Relaxed crystal structures

Cu2Au5 (I4/mmm), relaxed in r2SCAN:
{"group": "I4/mmm", "cell": {"a": 2.873, "c": 26.863}, "sites": [["Au", "2a", 0, 0, 0], ["Au", "4e", 0, 0, 0.4204], ["Cu", "4e", 0, 0, 0.1446], ["Au", "4e", 0, 0, 0.2904]]}

MgPd4Au4 (I4/mmm), relaxed in r2SCAN:
{"group": "I4/mmm", "cell": {"a": 8.523, "c": 3.998}, "sites": [["Mg", "2a", 0, 0, 0], ["Au", "8i", 0.3271, 0, 0], ["Pd", "8h", 0.3349, 0.3349, 0]]}

MgPd4Au4 (I4/mmm), no spin, relaxed in r2SCAN:
{"group": "I4/mmm", "cell": {"a": 8.438, "c": 4.075}, "sites": [["Mg", "2a", 0, 0, 0], ["Pd", "8i", 0.3333, 0, 0], ["Au", "8h", 0.3334, 0.3334, 0]]}
